Relaxed structures from a DFT study of these cases, among others:
- the etch reaction GaF3(s) + 2 Hacac(g) → GaF(acac)2(g) + 2 HF(g) of bulk GaF3 (R-3c)
- the reaction Ga* + 3 F* + 2 Sn(acac)2(g) → Ga vacancy + GaF(acac)2(g) + 2 SnF(acac)(g) at a top Ga atom (originally bonded to 5 F) on GaF3(01-12) at its fivefold site
- the vacancy left by removing a top Ga atom (originally bonded to 5 F) and 3 F on GaF3(01-12) at its fivefold site
- the reaction Ga(acac)* + F* + Sn(acac)2(g) → Ga(acac)2* + SnF(acac)(g) at a top Ga atom (originally bonded to 5 F) on GaF3(01-12) at its fivefold site
- a top Ga atom (originally bonded to 5 F) carrying 2 acac (the surface has 2 F fewer) on GaF3(01-12) at its fivefold site
- a top Ga atom (originally bonded to 5 F) carrying 1 acac (the surface has 1 F fewer) on GaF3(01-12) at its fivefold site
- the reaction Ga* + 3 F* + 2 Hacac(g) → Ga vacancy + GaF(acac)2(g) + 2 HF(g) at a top Ga atom (originally bonded to 5 F) on GaF3(01-12) at its fivefold site
- the reaction Ga(acac)* + F* + Hacac(g) → Ga(acac)2* + HF(g) at a top Ga atom (originally bonded to 5 F) on GaF3(01-12) at its fivefold site

They can include metastable forms and reference structures, such as a clean host or a free molecule. Learned potentials proposed many of the starting structures, and made any amorphous part.

A slab (C10F142Ga48H14O4), relaxed in r2SCAN+rVV10 with the first 56 atoms held:
218
Lattice="14.2072 0 0 0.9766 14.1736 0 0 0 30" pbc="T T F"
F 6.819 0.623 6
F 13.922 0.623 6
F 3.511 4.167 6.001
F 10.614 4.166 6
F 7.306 7.71 6
F 14.411 7.71 6
F 3.999 11.253 6
F 11.103 11.253 6
F 2.131 0.551 7.268
F 9.235 0.551 7.268
F 4.355 1.89 7.332
F 11.459 1.89 7.331
F 5.927 4.095 7.269
F 13.031 4.095 7.268
F 1.047 5.433 7.332
F 8.151 5.433 7.331
F 2.62 7.638 7.269
F 9.723 7.638 7.268
F 4.843 8.977 7.332
F 11.947 8.977 7.331
F 6.415 11.182 7.269
F 13.519 11.181 7.269
F 1.536 12.52 7.332
F 8.639 12.52 7.331
Ga 0.254 0.226 7.605
Ga 7.357 0.226 7.605
Ga 4.05 3.77 7.606
Ga 11.153 3.77 7.605
Ga 0.742 7.313 7.606
Ga 7.846 7.313 7.605
Ga 4.538 10.857 7.606
Ga 11.642 10.857 7.605
Ga 3.792 0.278 8.02
Ga 10.896 0.278 8.02
Ga 0.484 3.821 8.02
Ga 7.588 3.821 8.02
Ga 4.28 7.365 8.02
Ga 11.384 7.365 8.02
Ga 0.973 10.908 8.02
Ga 8.076 10.908 8.02
F 7.137 2.047 8.249
F 14.241 2.047 8.249
F 2.252 3.317 8.225
F 9.355 3.317 8.225
F 3.829 5.591 8.25
F 10.933 5.591 8.249
F 6.048 6.86 8.226
F 13.151 6.86 8.225
F 7.626 9.134 8.249
F 14.729 9.134 8.25
F 2.74 10.403 8.226
F 9.844 10.403 8.225
F 4.318 12.678 8.249
F 11.421 12.678 8.249
F 6.536 13.947 8.225
F 13.639 13.947 8.225
F 4.583 3.436 9.454
F 11.677 3.441 9.456
F 1.223 7.04 9.534
F 8.379 6.98 9.453
F 5.062 10.53 9.462
F 12.14 10.555 9.489
F 1.76 14.07 9.455
F 8.852 14.076 9.465
F 3.42 0.881 9.709
F 10.506 0.876 9.706
F 7.209 4.426 9.707
F 14.311 4.437 9.702
F 3.906 7.972 9.709
F 11.039 7.963 9.712
F 7.702 11.52 9.706
F 14.826 11.484 9.72
F 12.867 0.886 10.825
F 1.012 2.245 10.835
F 2.466 4.428 10.831
F 9.562 4.43 10.846
F 6.265 7.968 10.834
F 8.605 9.332 10.848
F 5.763 0.885 10.861
F 8.107 2.244 10.87
F 4.828 5.783 10.856
F 11.917 5.781 10.855
F 2.952 11.508 10.877
F 10.054 11.53 10.891
F 5.292 12.872 10.874
F 12.391 12.867 10.901
F 13.391 7.99 10.991
F 1.526 9.311 10.964
Ga 0.461 0.469 11.198
Ga 7.569 0.465 11.216
Ga 4.266 4.012 11.193
Ga 11.371 4.01 11.204
Ga 8.069 7.555 11.194
Ga 4.754 11.092 11.21
Ga 11.855 11.089 11.278
Ga 0.977 7.558 11.371
Ga 4.021 0.472 11.479
Ga 11.126 0.473 11.465
Ga 0.719 4.015 11.453
Ga 7.823 4.019 11.471
Ga 4.525 7.557 11.463
Ga 11.625 7.551 11.483
Ga 1.204 11.094 11.505
Ga 8.312 11.105 11.467
F 2.212 0.067 11.823
F 9.312 0.063 11.832
F 3.738 2.305 11.835
F 10.829 2.306 11.818
F 6.012 3.603 11.826
F 13.117 3.592 11.813
F 7.533 5.847 11.837
F 9.807 7.126 11.811
F 11.286 9.365 11.828
F 13.613 10.65 11.814
F 6.502 10.68 11.816
F 0.909 12.931 11.815
F 8.007 12.935 11.842
F 0.427 5.826 11.873
F 2.747 7.102 11.852
F 4.249 9.383 11.854
F 0.098 1.139 12.948
F 7.186 1.111 12.984
F 10.981 4.641 12.972
F 3.897 4.655 12.958
F 7.691 8.201 12.955
F 4.402 11.723 12.988
F 11.528 11.671 13.056
F 4.551 0.114 13.239
F 11.687 0.178 13.206
F 1.288 3.637 13.19
F 8.359 3.664 13.229
F 12.158 7.121 13.218
F 5.086 7.235 13.221
F 0.743 8.146 13.223
F 8.818 10.747 13.221
F 1.76 10.732 13.256
F 12.41 9.458 14.305
F 13.895 11.746 14.284
F 2.058 13.109 14.281
F 9.569 1.075 14.421
F 4.875 2.414 14.424
F 13.383 4.578 14.404
F 1.533 5.959 14.428
F 10.08 8.092 14.4
F 6.759 11.647 14.433
F 2.491 1.027 14.496
F 11.959 2.457 14.468
F 6.28 4.542 14.462
F 8.681 5.961 14.46
F 3.053 8.224 14.479
F 9.117 13.076 14.503
Ga 0.669 0.697 14.631
Ga 4.472 4.197 14.622
Ga 8.29 7.767 14.621
Ga 7.785 0.706 14.661
Ga 11.583 4.251 14.652
F 5.344 9.529 14.697
Ga 4.96 11.354 14.678
Ga 12.123 11.276 14.804
Ga 0.985 4.234 15.011
Ga 1.276 7.78 15.035
Ga 11.898 7.77 15.02
Ga 1.398 11.42 15.041
Ga 4.29 0.682 15.097
Ga 11.373 0.683 15.061
Ga 8.09 4.213 15.08
Ga 4.772 7.719 15.073
Ga 8.561 11.287 15.073
F 13.236 0.258 15.336
F 6.648 7.262 15.289
F 10.359 10.837 15.32
F 11.827 13.067 15.324
F 6.146 0.258 15.38
F 0.517 2.375 15.373
F 2.843 3.767 15.353
F 9.936 3.796 15.376
F 4.318 5.872 15.378
F 11.436 5.907 15.436
F 13.705 7.368 15.444
F 8.1 9.411 15.426
F 3.311 10.977 15.364
F 7.623 2.377 15.452
F 4.845 13.018 15.48
O 1.037 9.66 15.863
O 12.837 10.858 16.467
O 2.103 7.237 16.645
F 1.26 12.304 16.571
F 3.993 1.289 16.708
F 11.035 1.255 16.679
F 0.602 4.656 16.669
F 7.725 4.799 16.694
F 11.467 8.266 16.657
F 8.168 11.777 16.708
O 4.712 8.022 16.884
C 1.072 9.73 17.234
H 3.19 9.363 17.341
C 12.891 10.283 17.576
C 2.213 6.799 17.825
H 6.59 6.342 17.912
C 4.666 7.204 17.902
C 2.397 9.856 17.887
H 2.616 10.928 17.919
C 14.151 9.773 17.999
H 10.823 10.559 17.984
H 14.302 6.681 18.095
C 3.497 6.655 18.399
C 11.744 10.341 18.519
C 1.009 6.481 18.646
C 5.972 6.96 18.574
H 6.498 7.907 18.711
H 1.027 5.426 18.923
H 2.357 9.499 18.915
H 11.653 9.408 19.072
H 14.282 9.643 19.066
H 11.935 11.146 19.236
H 3.558 6.132 19.343
H 5.862 6.446 19.526
H 1.039 7.065 19.569

A slab (C10F142Ga48H14O4), relaxed in r2SCAN+rVV10 with the first 56 atoms held:
218
Lattice="14.2072 0 0 0.9766 14.1736 0 0 0 30" pbc="T T F"
F 6.819 0.623 6
F 13.922 0.623 6
F 3.511 4.167 6.001
F 10.614 4.166 6
F 7.306 7.71 6
F 14.411 7.71 6
F 3.999 11.253 6
F 11.103 11.253 6
F 2.131 0.551 7.268
F 9.235 0.551 7.268
F 4.355 1.89 7.332
F 11.459 1.89 7.331
F 5.927 4.095 7.269
F 13.031 4.095 7.268
F 1.047 5.433 7.332
F 8.151 5.433 7.331
F 2.62 7.638 7.269
F 9.723 7.638 7.268
F 4.843 8.977 7.332
F 11.947 8.977 7.331
F 6.415 11.182 7.269
F 13.519 11.181 7.269
F 1.536 12.52 7.332
F 8.639 12.52 7.331
Ga 0.254 0.226 7.605
Ga 7.357 0.226 7.605
Ga 4.05 3.77 7.606
Ga 11.153 3.77 7.605
Ga 0.742 7.313 7.606
Ga 7.846 7.313 7.605
Ga 4.538 10.857 7.606
Ga 11.642 10.857 7.605
Ga 3.792 0.278 8.02
Ga 10.896 0.278 8.02
Ga 0.484 3.821 8.02
Ga 7.588 3.821 8.02
Ga 4.28 7.365 8.02
Ga 11.384 7.365 8.02
Ga 0.973 10.908 8.02
Ga 8.076 10.908 8.02
F 7.137 2.047 8.249
F 14.241 2.047 8.249
F 2.252 3.317 8.225
F 9.355 3.317 8.225
F 3.829 5.591 8.25
F 10.933 5.591 8.249
F 6.048 6.86 8.226
F 13.151 6.86 8.225
F 7.626 9.134 8.249
F 14.729 9.134 8.25
F 2.74 10.403 8.226
F 9.844 10.403 8.225
F 4.318 12.678 8.249
F 11.421 12.678 8.249
F 6.536 13.947 8.225
F 13.639 13.947 8.225
F 4.583 3.436 9.455
F 11.677 3.441 9.457
F 1.223 7.04 9.536
F 8.379 6.98 9.453
F 5.062 10.53 9.462
F 12.14 10.555 9.489
F 1.76 14.071 9.455
F 8.851 14.077 9.466
F 3.42 0.882 9.709
F 10.506 0.876 9.706
F 7.209 4.427 9.707
F 14.31 4.438 9.702
F 3.906 7.974 9.708
F 11.039 7.964 9.712
F 7.702 11.52 9.706
F 14.826 11.485 9.719
F 12.867 0.886 10.825
F 1.012 2.246 10.835
F 2.466 4.429 10.831
F 9.561 4.431 10.846
F 6.265 7.969 10.834
F 8.605 9.333 10.848
F 5.764 0.886 10.86
F 8.108 2.245 10.869
F 4.829 5.784 10.855
F 11.917 5.782 10.855
F 2.952 11.509 10.877
F 10.053 11.531 10.891
F 5.292 12.873 10.873
F 12.391 12.868 10.901
F 13.391 7.991 10.991
F 1.526 9.312 10.965
Ga 0.461 0.47 11.198
Ga 7.569 0.466 11.215
Ga 4.266 4.013 11.192
Ga 11.37 4.011 11.204
Ga 8.069 7.556 11.194
Ga 4.754 11.093 11.209
Ga 11.854 11.089 11.277
Ga 0.977 7.559 11.371
Ga 4.022 0.473 11.478
Ga 11.126 0.473 11.465
Ga 0.719 4.016 11.453
Ga 7.823 4.019 11.47
Ga 4.524 7.558 11.461
Ga 11.625 7.551 11.483
Ga 1.204 11.095 11.504
Ga 8.312 11.106 11.467
F 2.212 0.068 11.823
F 9.311 0.063 11.832
F 3.738 2.306 11.835
F 10.829 2.307 11.818
F 6.012 3.604 11.826
F 13.117 3.593 11.814
F 7.533 5.848 11.837
F 9.807 7.126 11.812
F 11.286 9.366 11.828
F 6.502 10.681 11.816
F 13.613 10.65 11.814
F 0.909 12.932 11.815
F 8.007 12.935 11.842
F 0.427 5.826 11.873
F 2.747 7.103 11.852
F 4.249 9.384 11.853
F 0.097 1.14 12.948
F 7.186 1.112 12.984
F 10.981 4.641 12.972
F 3.897 4.656 12.957
F 7.691 8.202 12.955
F 4.402 11.725 12.987
F 11.528 11.672 13.054
F 4.551 0.116 13.238
F 11.687 0.18 13.206
F 1.288 3.639 13.19
F 8.359 3.665 13.228
F 12.158 7.122 13.218
F 5.087 7.234 13.218
F 0.743 8.147 13.224
F 8.819 10.748 13.221
F 1.761 10.732 13.256
F 12.41 9.458 14.304
F 13.896 11.746 14.282
F 2.059 13.11 14.281
F 9.568 1.076 14.42
F 4.874 2.415 14.427
F 13.383 4.579 14.404
F 1.533 5.96 14.428
F 10.08 8.092 14.403
F 6.759 11.648 14.434
F 2.491 1.029 14.496
F 11.959 2.457 14.472
F 6.28 4.543 14.46
F 8.681 5.962 14.46
F 3.054 8.225 14.476
F 9.117 13.077 14.503
Ga 0.67 0.698 14.63
Ga 4.472 4.199 14.622
Ga 8.29 7.767 14.621
Ga 7.784 0.707 14.66
Ga 11.582 4.251 14.651
F 5.345 9.53 14.686
Ga 4.961 11.355 14.677
Ga 12.124 11.276 14.802
Ga 0.984 4.236 15.011
Ga 1.278 7.781 15.035
Ga 11.899 7.771 15.021
Ga 1.398 11.421 15.039
Ga 4.289 0.683 15.097
Ga 11.373 0.683 15.06
Ga 8.09 4.213 15.079
Ga 4.774 7.722 15.068
Ga 8.561 11.288 15.071
F 13.236 0.259 15.335
F 6.648 7.262 15.288
F 10.36 10.837 15.32
F 11.827 13.066 15.321
F 6.146 0.259 15.379
F 0.517 2.376 15.372
F 2.842 3.77 15.354
F 9.937 3.797 15.376
F 4.319 5.874 15.377
F 11.436 5.908 15.436
F 13.707 7.368 15.444
F 8.1 9.412 15.425
F 3.312 10.976 15.363
F 7.622 2.378 15.451
F 4.843 13.019 15.478
O 1.038 9.661 15.863
O 12.841 10.858 16.463
O 2.105 7.238 16.645
F 1.26 12.304 16.57
F 11.032 1.249 16.68
F 3.991 1.284 16.71
F 0.601 4.657 16.668
F 7.725 4.796 16.695
F 11.471 8.268 16.658
F 8.169 11.776 16.707
O 4.712 8.03 16.878
C 1.073 9.732 17.234
H 3.191 9.365 17.344
C 12.893 10.287 17.575
C 2.219 6.803 17.827
H 6.573 6.305 17.919
C 4.672 7.213 17.898
C 2.397 9.86 17.888
H 2.616 10.932 17.916
C 14.151 9.776 17.999
H 10.82 10.516 17.968
H 14.308 6.677 18.099
C 3.504 6.666 18.4
C 11.745 10.358 18.515
C 1.017 6.481 18.649
C 5.98 6.967 18.563
H 6.531 7.905 18.65
H 1.04 5.426 18.925
H 2.357 9.507 18.917
H 11.684 9.457 19.123
H 14.282 9.646 19.066
H 11.907 11.213 19.18
H 3.567 6.146 19.346
H 5.873 6.496 19.537
H 1.046 7.064 19.573
